Relaxed structures from a DFT study of F on C's site next to P on C's site in SiC (P63mc)

They can include metastable forms and reference structures, such as a clean host or a free molecule. Learned potentials proposed many of the starting structures, and made any amorphous part.

A periodic cell (C198FPSi200), relaxed in HSE06:
400
Lattice="15.3642 0 0 -7.6821 13.3058 0 0 0 20.1129" pbc="T T T"
Si -1.537 2.662 -0.001
Si 1.537 2.659 0.001
Si 0.001 5.32 0.001
Si 3.073 5.32 0
C 3.094 0.01 1.841
C 15.346 0.011 1.842
C -4.594 7.966 1.832
C 7.68 7.962 1.839
C -3.047 10.649 1.844
C 6.118 10.656 1.83
C 6.152 -0.001 1.879
C 9.22 -0.001 1.884
C 12.288 0.001 1.879
C -1.536 2.659 1.886
C 1.538 2.653 1.889
C 4.612 2.656 1.886
C 7.684 2.658 1.882
C 10.756 2.659 1.883
C -3.069 5.317 1.881
C 0.003 5.316 1.887
C 3.073 5.316 1.887
C 6.144 5.309 1.871
C 9.222 5.311 1.864
C -1.53 7.979 1.877
C 1.538 7.98 1.883
C 4.602 7.983 1.869
C -6.137 10.647 1.853
C 0.007 10.644 1.88
C 3.071 10.644 1.88
Si -4.557 9.732 2.421
Si 7.639 9.753 2.381
Si -6.144 12.474 2.413
Si -0.003 1.77 2.517
Si 3.077 1.767 2.515
Si 6.149 1.771 2.514
Si 9.22 1.772 2.514
Si 12.291 1.773 2.513
Si -1.535 4.431 2.517
Si 1.538 4.426 2.52
Si 4.609 4.426 2.514
Si 7.685 4.431 2.505
Si 10.759 4.431 2.509
Si -3.064 7.09 2.505
Si 0.003 7.09 2.513
Si 3.071 7.09 2.512
Si 6.127 7.08 2.471
Si 9.241 7.084 2.458
Si -1.523 9.753 2.504
Si 1.539 9.754 2.512
Si 4.604 9.756 2.501
Si -3.067 12.417 2.495
Si 0.004 12.416 2.513
Si 3.072 12.418 2.513
Si 6.142 12.42 2.494
C 7.638 9.766 4.234
C 9.248 7.088 4.343
C -4.561 9.742 4.288
C -6.146 12.467 4.265
C 3.075 1.745 4.414
C -0.002 1.752 4.415
C 6.15 1.769 4.405
C 9.221 1.773 4.406
C 12.292 1.771 4.404
C -1.536 4.428 4.409
C 1.54 4.415 4.412
C 4.612 4.422 4.409
C 7.686 4.434 4.4
C 10.758 4.434 4.401
C -3.071 7.098 4.397
C 0.005 7.084 4.403
C 3.075 7.086 4.405
C 6.128 7.082 4.363
C -1.524 9.75 4.394
C 1.542 9.75 4.403
C 4.612 9.755 4.4
C -3.066 12.412 4.388
C 0.004 12.414 4.405
C 3.074 12.416 4.405
C 6.143 12.414 4.391
Si -6.138 10.654 4.484
Si 7.691 7.993 4.773
Si 12.291 -0.001 5.028
Si 1.538 2.634 5.038
Si 4.607 2.641 5.031
Si 7.685 2.658 5.027
Si 10.758 2.66 5.026
Si 13.83 2.651 5.034
Si -3.071 5.326 5.03
Si 0.003 5.309 5.031
Si 3.074 5.308 5.031
Si 6.148 5.312 5.021
Si 9.223 5.322 5.016
Si -4.603 8.003 5.023
Si -1.529 7.977 5.026
Si 1.536 7.975 5.027
Si 4.605 7.983 5.021
Si -3.054 10.646 5.012
Si 0.008 10.639 5.028
Si 3.073 10.642 5.03
Si 6.143 10.652 5.018
Si -4.613 13.262 5.027
Si -1.533 13.299 5.027
Si 1.538 13.304 5.03
Si 7.686 13.272 5.034
F -6.176 10.728 6.075
C 9.22 0.002 6.916
C 12.284 0.012 6.913
C 1.538 2.611 6.924
C 4.591 2.615 6.916
C 13.833 2.643 6.918
C 7.685 2.661 6.914
C 10.763 2.658 6.911
C -3.076 5.332 6.917
C 0.006 5.301 6.916
C 3.073 5.301 6.918
C 6.131 5.296 6.914
C 9.245 5.301 6.907
C -4.591 8.05 6.903
C -1.51 7.97 6.911
C 1.529 7.97 6.912
C 4.566 7.972 6.914
P 7.819 8.131 6.928
C -2.979 10.64 6.889
C 0.029 10.638 6.914
C 3.068 10.643 6.917
C 6.098 10.682 6.917
C -4.643 13.166 6.933
C 7.694 13.216 6.936
C -1.531 13.302 6.914
Si 4.581 0.823 7.547
Si 7.681 0.888 7.543
Si 10.756 0.893 7.545
Si 13.846 0.855 7.547
Si 0.006 3.523 7.545
Si 3.064 3.519 7.546
Si 6.128 3.512 7.545
Si 9.236 3.536 7.542
Si 12.296 3.551 7.544
Si -1.529 6.203 7.541
Si 1.535 6.195 7.544
Si 10.751 6.267 7.54
Si -3.036 8.875 7.531
Si 0.006 8.865 7.543
Si 3.04 8.868 7.545
Si -1.497 11.53 7.536
Si 1.542 11.533 7.545
Si 4.588 11.56 7.546
Si 1.533 0.813 7.562
Si 7.699 6.058 7.601
Si 4.6 6.199 7.554
Si 5.964 8.975 7.618
Si -4.519 11.351 7.703
Si 7.663 11.421 7.742
Si 9.524 9.394 7.755
C 4.605 0.888 9.441
C 7.68 0.893 9.435
C 10.751 0.897 9.437
C 13.818 0.902 9.443
C -0.001 3.549 9.438
C 3.069 3.545 9.439
C 6.142 3.551 9.436
C 9.219 3.559 9.435
C 12.286 3.563 9.436
C -1.536 6.215 9.435
C 1.535 6.209 9.436
C 4.607 6.214 9.444
C 10.748 6.239 9.438
C -3.067 8.886 9.438
C 0.001 8.873 9.437
C 3.063 8.873 9.439
C -1.532 11.535 9.437
C 1.532 11.538 9.438
C 4.588 11.543 9.444
C 1.528 0.878 9.461
C 7.68 6.207 9.466
C 6.113 8.903 9.483
C 9.239 8.932 9.548
C -4.59 11.567 9.56
C 7.611 11.578 9.603
Si 3.075 0.023 10.104
Si 6.144 0.001 10.058
Si 9.216 0.006 10.057
Si 12.286 0.01 10.063
Si 15.337 0.033 10.117
Si -1.543 2.673 10.058
Si 1.531 2.657 10.063
Si 4.606 2.66 10.058
Si 7.682 2.666 10.056
Si 10.755 2.67 10.057
Si -3.079 5.339 10.053
Si -0.003 5.323 10.056
Si 3.068 5.32 10.059
Si 6.138 5.322 10.073
Si 9.228 5.332 10.07
Si -4.601 8.011 10.087
Si -1.537 7.99 10.058
Si 1.53 7.983 10.06
Si 4.59 7.987 10.083
Si 7.685 8.015 10.058
Si -0.001 10.648 10.059
Si -3.06 10.652 10.099
Si 3.061 10.65 10.063
Si 6.103 10.675 10.134
Si -6.168 10.7 10.155
C 6.145 0.005 11.945
C 9.217 0.006 11.943
C -1.54 2.672 11.947
C 4.608 2.667 11.946
C 7.682 2.668 11.942
C 10.753 2.669 11.944
C -3.075 5.333 11.942
C -0.002 5.327 11.943
C 3.07 5.325 11.945
C -1.535 7.988 11.947
C 1.534 7.985 11.946
C 7.676 7.995 11.949
C -0.001 10.648 11.946
C 3.067 10.647 11.95
C -0.005 0.03 11.994
C 3.072 0.022 11.983
C 12.288 0.008 11.95
C 1.534 2.67 11.952
C 6.142 5.327 11.952
C 9.221 5.331 11.951
C -4.6 7.993 11.97
C 4.599 7.985 11.961
C -3.063 10.648 11.976
C 6.123 10.648 12.001
C -6.149 10.671 12.02
Si -0.004 1.795 12.594
Si 3.071 1.79 12.589
Si 6.145 1.78 12.571
Si 9.218 1.78 12.57
Si 12.289 1.783 12.573
Si -1.54 4.444 12.571
Si 1.533 4.441 12.574
Si 4.606 4.439 12.575
Si 7.682 4.441 12.572
Si 10.757 4.443 12.573
Si -3.07 7.103 12.581
Si -0.002 7.099 12.573
Si 3.066 7.096 12.579
Si 6.143 7.103 12.578
Si 9.219 7.108 12.575
Si -4.607 9.768 12.598
Si -1.531 9.759 12.585
Si 1.532 9.76 12.574
Si 4.594 9.758 12.597
Si 7.674 9.767 12.599
Si -6.149 12.446 12.613
Si -3.073 12.428 12.586
Si -0.001 12.423 12.571
Si 3.07 12.424 12.573
Si 6.141 12.432 12.595
C -0.002 1.79 14.481
C 3.072 1.788 14.477
C 6.145 1.78 14.463
C 9.218 1.779 14.462
C 12.29 1.781 14.465
C -1.538 4.442 14.463
C 1.535 4.442 14.466
C 4.607 4.44 14.465
C 7.681 4.439 14.462
C 10.756 4.44 14.464
C -3.069 7.1 14.47
C 0 7.099 14.464
C 3.069 7.097 14.468
C 6.143 7.101 14.467
C 9.217 7.102 14.466
C -4.607 9.763 14.483
C -1.532 9.759 14.473
C 1.534 9.759 14.465
C 4.599 9.758 14.481
C 7.677 9.761 14.483
C -6.148 12.434 14.493
C -3.072 12.426 14.474
C 0 12.422 14.463
C 3.07 12.422 14.465
C 6.142 12.428 14.481
Si -0.004 0.014 15.095
Si 3.075 0.012 15.093
Si 6.148 0.006 15.083
Si 9.217 0.004 15.083
Si 12.286 0.008 15.086
Si -1.54 2.672 15.088
Si 1.535 2.672 15.093
Si 4.61 2.669 15.087
Si 7.681 2.665 15.081
Si 10.754 2.666 15.083
Si -3.072 5.326 15.085
Si -0.001 5.327 15.085
Si 3.07 5.325 15.087
Si 6.144 5.326 15.082
Si 9.218 5.326 15.079
Si -4.608 7.987 15.085
Si -1.534 7.985 15.087
Si 1.534 7.985 15.086
Si 4.604 7.984 15.088
Si 7.68 7.986 15.087
Si -3.069 10.65 15.088
Si 0.001 10.648 15.085
Si 3.066 10.648 15.088
Si 6.139 10.65 15.09
Si -6.147 10.652 15.09
C -0.004 0.008 16.976
C 3.076 0.008 16.974
C 6.15 0.005 16.966
C 9.218 0.003 16.969
C 12.286 0.006 16.968
C -1.539 2.668 16.972
C 1.536 2.668 16.976
C 4.61 2.666 16.97
C 7.682 2.663 16.967
C 10.755 2.664 16.968
C -3.071 5.323 16.969
C 0 5.324 16.972
C 3.072 5.323 16.973
C 6.144 5.322 16.967
C 9.219 5.322 16.963
C -4.608 7.983 16.968
C -1.533 7.984 16.97
C 1.535 7.984 16.971
C 4.606 7.983 16.971
C 7.681 7.983 16.969
C -6.146 10.649 16.971
C -3.068 10.649 16.969
C 0.003 10.647 16.969
C 3.068 10.648 16.97
C 6.141 10.648 16.972
Si 1.537 0.894 17.595
Si 4.616 0.893 17.593
Si 7.684 0.89 17.596
Si 10.752 0.891 17.597
Si 13.821 0.894 17.594
Si 6.147 3.549 17.595
Si 9.218 3.548 17.592
Si -0.001 3.551 17.602
Si 3.074 3.55 17.602
Si 12.29 3.551 17.599
Si -1.535 6.21 17.598
Si 1.536 6.21 17.6
Si 4.608 6.209 17.597
Si 7.682 6.206 17.587
Si 10.756 6.206 17.588
Si -3.068 8.872 17.588
Si 0.001 8.873 17.598
Si 3.07 8.873 17.596
Si 6.142 8.871 17.589
Si 9.219 8.871 17.586
Si -4.606 11.536 17.588
Si -1.53 11.537 17.591
Si 1.535 11.536 17.598
Si 4.601 11.538 17.589
Si 7.68 11.536 17.589
C 1.537 0.889 19.482
C 4.62 0.892 19.479
C 7.686 0.888 19.487
C 10.752 0.889 19.488
C 13.818 0.893 19.479
C 0 3.547 19.494
C 3.074 3.547 19.494
C 6.147 3.544 19.486
C 9.219 3.543 19.483
C 12.291 3.548 19.49
C -1.534 6.207 19.49
C 1.537 6.208 19.492
C 4.608 6.207 19.488
C 7.682 6.199 19.473
C 10.757 6.2 19.474
C -3.065 8.87 19.474
C 0.003 8.871 19.489
C 3.07 8.872 19.486
C 6.142 8.869 19.476
C 9.22 8.867 19.473
C -4.602 11.534 19.474
C -1.526 11.537 19.478
C 1.537 11.535 19.488
C 4.598 11.539 19.474
C 7.68 11.534 19.476
Si 3.085 0.008 20.082
Si 6.152 0.002 20.105
Si 9.219 0.001 20.111
Si 12.286 0.003 20.105
Si 15.354 0.008 20.082
Si 4.611 2.66 20.111
Si 7.684 2.66 20.108
Si 10.755 2.661 20.109
Si -3.071 5.32 20.108
Si 6.145 5.315 20.099
Si 9.22 5.314 20.094
Si -4.601 7.974 20.073
Si -1.532 7.982 20.105
Si 1.537 7.983 20.11
Si 4.604 7.984 20.098
Si 7.681 7.971 20.073
Si -6.14 10.647 20.075
Si -3.058 10.649 20.082
Si 0.004 10.646 20.107
Si 3.07 10.647 20.106
Si 6.13 10.652 20.072

A periodic cell (C198FPSi200, charge +2), relaxed in DD-r2SCAN (15.1% exact exchange):
400
Lattice="15.3472 0 0 -7.6736 13.2911 0 0 0 20.0951" pbc="T T T"
C 6.107 10.647 1.843
C 3.073 0.008 1.864
C 6.133 0 1.884
C 9.2 0.003 1.882
C 12.264 0.008 1.874
C 15.329 0.016 1.859
C 1.533 2.659 1.882
C 4.6 2.657 1.885
C 7.669 2.659 1.882
C 10.736 2.662 1.88
C 13.804 2.666 1.878
C -3.074 5.322 1.882
C -0.001 5.316 1.882
C 3.068 5.315 1.882
C 6.134 5.309 1.871
C 9.206 5.312 1.869
C -4.6 7.984 1.874
C -1.535 7.976 1.883
C 1.532 7.975 1.88
C 4.593 7.977 1.867
C 7.668 7.967 1.86
C -6.147 10.646 1.866
C -3.076 10.634 1.887
C -0.008 10.634 1.883
C 3.056 10.637 1.875
Si 7.632 9.759 2.403
Si -6.148 12.448 2.444
Si -0.01 1.787 2.496
Si 3.067 1.773 2.509
Si 6.135 1.772 2.51
Si 9.203 1.774 2.508
Si 12.27 1.78 2.502
Si -1.538 4.437 2.506
Si 1.534 4.43 2.509
Si 4.6 4.426 2.508
Si 7.671 4.429 2.501
Si 10.742 4.431 2.504
Si -3.065 7.091 2.507
Si 0.001 7.087 2.506
Si 3.062 7.086 2.504
Si 6.115 7.077 2.466
Si 9.225 7.078 2.465
Si -1.537 9.745 2.51
Si 1.525 9.746 2.505
Si 4.583 9.749 2.486
Si -4.607 9.75 2.485
Si -3.073 12.408 2.506
Si -0.006 12.406 2.509
Si 3.058 12.409 2.503
Si 6.122 12.418 2.483
C 7.611 9.773 4.279
C -6.164 12.454 4.331
C -0.012 1.79 4.39
C 3.064 1.754 4.409
C 6.136 1.768 4.403
C 9.203 1.775 4.401
C 12.27 1.782 4.395
C -1.538 4.441 4.398
C 1.539 4.424 4.403
C 4.606 4.424 4.404
C 7.674 4.432 4.399
C 10.743 4.436 4.399
C -3.07 7.101 4.401
C 0.005 7.083 4.397
C 3.07 7.085 4.399
C 6.119 7.081 4.365
C 9.234 7.083 4.357
C -1.546 9.742 4.404
C 1.523 9.743 4.397
C 4.578 9.748 4.384
C -4.645 9.772 4.438
C -3.077 12.399 4.403
C -0.008 12.403 4.403
C 3.057 12.408 4.398
C 6.118 12.418 4.384
Si 9.128 10.684 4.69
Si 7.677 7.985 4.753
Si 9.197 0.003 5.022
Si 12.254 0.017 5.014
Si 15.313 0.033 4.989
Si 4.6 2.646 5.022
Si 1.534 2.653 5.022
Si 7.67 2.655 5.021
Si 10.737 2.663 5.019
Si 13.801 2.674 5.015
Si -3.07 5.322 5.023
Si 0.005 5.312 5.021
Si 3.072 5.311 5.023
Si 6.141 5.308 5.014
Si 9.21 5.309 5.013
Si -4.597 7.976 5.031
Si -1.521 7.969 5.02
Si 1.534 7.971 5.018
Si 4.593 7.98 5.009
Si -3.062 10.641 5.036
Si -0.006 10.631 5.023
Si 3.044 10.638 5.014
Si 6.081 10.653 4.978
Si -4.612 13.268 5.021
Si -1.538 13.289 5.024
F 8.599 10.97 6.395
C 9.196 0.004 6.908
C 12.248 0.029 6.902
C 15.298 0.052 6.891
C 1.539 2.631 6.907
C 4.587 2.62 6.908
C -1.543 2.679 6.901
C 7.671 2.657 6.908
C 10.744 2.66 6.905
C -3.056 5.314 6.909
C 0.018 5.299 6.906
C 3.08 5.307 6.909
C 6.136 5.304 6.908
C 9.239 5.294 6.908
C -1.472 7.946 6.904
C -4.491 7.951 6.917
C 1.543 7.963 6.903
C 4.579 7.978 6.904
P 7.811 8.132 6.909
C -2.99 10.597 6.916
C 0.015 10.624 6.908
C 3.041 10.635 6.903
C 6.034 10.692 6.888
C -4.656 13.166 6.917
C -1.541 13.278 6.91
Si 4.584 0.835 7.544
Si 1.528 0.86 7.546
Si 7.664 0.885 7.54
Si 10.721 0.901 7.538
Si 13.769 0.934 7.538
Si 0.008 3.534 7.538
Si 3.068 3.529 7.539
Si 6.125 3.512 7.541
Si 9.22 3.523 7.54
Si 12.275 3.551 7.539
Si -1.509 6.183 7.541
Si 1.544 6.192 7.539
Si 4.604 6.199 7.549
Si -2.958 8.826 7.543
Si 0.029 8.853 7.541
Si 3.041 8.861 7.539
Si -1.496 11.514 7.548
Si 1.523 11.524 7.54
Si 4.52 11.569 7.538
Si 7.426 11.665 7.549
Si 7.701 6.042 7.611
Si 10.773 6.191 7.559
Si 5.957 8.983 7.616
Si 9.643 9.087 7.726
Si -4.5 11.378 7.655
C 1.542 0.875 9.43
C 4.604 0.877 9.43
C 7.672 0.886 9.428
C 10.739 0.89 9.427
C 13.81 0.887 9.425
C 0.005 3.537 9.427
C 3.072 3.539 9.427
C 6.137 3.54 9.428
C 9.211 3.543 9.429
C 12.28 3.542 9.428
C -1.523 6.195 9.43
C 1.542 6.198 9.428
C 4.611 6.203 9.434
C 10.754 6.199 9.444
C -3.044 8.853 9.437
C 0.013 8.857 9.43
C 3.072 8.861 9.428
C -1.519 11.514 9.436
C 1.538 11.521 9.428
C 4.599 11.528 9.426
C 7.691 11.506 9.379
C 7.682 6.183 9.463
C 6.124 8.874 9.463
C 9.262 8.862 9.523
C -4.565 11.518 9.504
Si 0.006 0.014 10.05
Si 3.082 0.006 10.077
Si 9.207 0.001 10.054
Si 12.271 0.009 10.057
Si -1.532 2.661 10.054
Si 1.539 2.656 10.053
Si 4.604 2.652 10.053
Si 7.675 2.655 10.054
Si 10.746 2.658 10.056
Si -3.055 5.31 10.06
Si 0.01 5.31 10.053
Si 3.071 5.31 10.054
Si 6.133 5.304 10.071
Si 9.227 5.304 10.077
Si -4.559 7.955 10.106
Si -1.511 7.963 10.062
Si 1.54 7.968 10.057
Si 4.59 7.968 10.075
Si 7.685 7.972 10.06
Si -6.111 10.642 10.096
Si -3.031 10.621 10.09
Si 0.012 10.628 10.059
Si 3.065 10.634 10.057
Si 6.127 10.641 10.068
Si -1.529 13.287 10.057
C 3.073 0.003 11.949
C 9.209 0 11.933
C 12.278 0.002 11.934
C -1.532 2.657 11.933
C 1.539 2.655 11.932
C 4.607 2.655 11.933
C 7.676 2.658 11.934
C 10.745 2.659 11.935
C -3.061 5.314 11.94
C 0.007 5.312 11.934
C 3.074 5.313 11.934
C 6.14 5.313 11.943
C 9.216 5.314 11.947
C -1.524 7.969 11.941
C 1.541 7.971 11.936
C 4.605 7.973 11.944
C 7.678 7.975 11.935
C 0.007 10.629 11.938
C 3.072 10.633 11.934
C 6.145 10.642 11.935
C -7.672 13.286 11.926
C -1.532 13.289 11.936
C -4.584 7.968 11.966
C -6.141 10.643 11.956
C -3.055 10.626 11.957
Si 0.002 1.774 12.561
Si 3.073 1.774 12.571
Si 6.141 1.771 12.566
Si 9.21 1.772 12.565
Si 12.279 1.774 12.565
Si -1.528 4.428 12.567
Si 1.539 4.427 12.565
Si 4.605 4.426 12.568
Si 7.677 4.426 12.57
Si 10.752 4.428 12.572
Si -3.052 7.081 12.583
Si 0.009 7.083 12.569
Si 3.07 7.083 12.57
Si 6.141 7.086 12.569
Si 9.215 7.086 12.574
Si -4.595 9.747 12.579
Si -1.521 9.74 12.578
Si 1.539 9.743 12.567
Si 4.603 9.748 12.566
Si 7.674 9.748 12.573
Si -6.136 12.414 12.578
Si -3.063 12.405 12.574
Si 0.003 12.403 12.566
Si 3.069 12.406 12.564
Si 6.138 12.412 12.567
C 0.001 1.772 14.448
C 4.606 9.748 14.45
C 3.069 12.406 14.45
C 3.071 1.774 14.455
C 6.14 1.772 14.452
C 9.209 1.772 14.451
C 12.279 1.774 14.45
C -1.531 4.43 14.453
C 1.537 4.429 14.451
C 4.605 4.429 14.453
C 7.676 4.429 14.454
C 10.747 4.43 14.456
C -3.062 7.086 14.464
C 0.004 7.086 14.455
C 3.071 7.086 14.454
C 6.141 7.088 14.453
C 9.21 7.089 14.456
C -4.603 9.748 14.46
C -1.53 9.743 14.461
C 1.537 9.745 14.453
C 7.673 9.747 14.454
C -6.139 12.409 14.458
C -3.068 12.405 14.457
C 0.001 12.404 14.453
C 6.139 12.408 14.45
Si -0.001 0.003 15.074
Si 3.072 0.003 15.075
Si 6.141 0 15.075
Si 9.208 0 15.072
Si 12.276 0.003 15.07
Si -1.534 2.659 15.071
Si 1.536 2.659 15.072
Si 4.606 2.658 15.074
Si 7.674 2.657 15.073
Si 10.744 2.658 15.073
Si -3.065 5.314 15.078
Si 0.003 5.315 15.075
Si 3.07 5.314 15.074
Si 6.139 5.314 15.072
Si 9.211 5.315 15.074
Si -4.6 7.973 15.076
Si -1.528 7.972 15.08
Si 1.536 7.973 15.075
Si 4.604 7.974 15.071
Si 7.674 7.974 15.074
Si -6.139 10.635 15.074
Si -3.065 10.633 15.077
Si 0.003 10.632 15.076
Si 3.069 10.634 15.07
Si 6.138 10.635 15.071
C 12.274 0.003 16.95
C -0.003 0.004 16.954
C 3.069 0.002 16.956
C 6.139 0 16.956
C 9.206 0.001 16.955
C -1.536 2.66 16.953
C 1.533 2.66 16.954
C 4.604 2.659 16.955
C 7.673 2.658 16.955
C 10.742 2.659 16.955
C -3.069 5.317 16.959
C 0 5.316 16.957
C 3.068 5.316 16.956
C 6.137 5.316 16.953
C 9.209 5.316 16.955
C -4.603 7.975 16.957
C -1.533 7.974 16.96
C 1.534 7.975 16.956
C 4.602 7.975 16.952
C 7.673 7.975 16.954
C -6.14 10.635 16.955
C -3.069 10.633 16.957
C -0.001 10.633 16.958
C 3.066 10.634 16.951
C 6.135 10.635 16.952
Si 1.533 0.889 17.578
Si 4.606 0.888 17.58
Si 7.672 0.887 17.582
Si 10.739 0.888 17.58
Si 13.807 0.89 17.576
Si -0.001 3.545 17.582
Si 3.069 3.544 17.582
Si 6.138 3.543 17.58
Si 9.207 3.543 17.58
Si 12.276 3.545 17.582
Si -1.534 6.202 17.585
Si 1.534 6.203 17.583
Si 4.602 6.202 17.578
Si 7.672 6.2 17.575
Si 10.744 6.203 17.581
Si -3.067 8.862 17.581
Si 0.001 8.862 17.585
Si 3.066 8.862 17.578
Si 6.136 8.861 17.573
Si 9.208 8.861 17.576
Si -4.603 11.521 17.577
Si -1.535 11.52 17.584
Si 1.532 11.521 17.581
Si 4.597 11.523 17.572
Si 7.671 11.522 17.573
C 1.532 0.889 19.468
C 4.605 0.889 19.469
C 7.669 0.887 19.473
C 10.735 0.89 19.47
C 13.802 0.892 19.464
C -0.003 3.545 19.473
C 3.068 3.545 19.473
C 6.136 3.542 19.47
C 9.204 3.543 19.469
C 12.273 3.548 19.472
C -1.536 6.203 19.475
C 1.533 6.203 19.473
C 4.601 6.203 19.469
C 7.67 6.199 19.464
C 10.741 6.205 19.472
C -3.068 8.863 19.471
C -0.002 8.862 19.475
C 3.064 8.864 19.467
C 6.134 8.863 19.462
C 9.206 8.863 19.467
C -4.604 11.522 19.467
C -1.539 11.52 19.476
C 1.528 11.522 19.471
C 4.59 11.526 19.458
C 7.667 11.524 19.463
Si 3.072 0.007 20.075
Si 6.136 0.002 20.091
Si 9.202 0.002 20.09
Si 12.268 0.006 20.082
Si 15.336 0.01 20.07
Si 1.533 2.661 20.089
Si 4.601 2.659 20.091
Si 7.67 2.658 20.089
Si 10.738 2.66 20.088
Si 13.807 2.663 20.087
Si -3.071 5.319 20.09
Si -0.001 5.317 20.091
Si 3.067 5.316 20.09
Si 6.134 5.312 20.08
Si 9.206 5.313 20.079
Si -4.602 7.979 20.078
Si -1.534 7.975 20.091
Si 1.532 7.975 20.089
Si 4.596 7.976 20.076
Si 7.668 7.969 20.065
Si -6.14 10.639 20.065
Si -3.072 10.634 20.087
Si -0.004 10.634 20.092
Si 3.06 10.637 20.083
Si 6.121 10.642 20.059
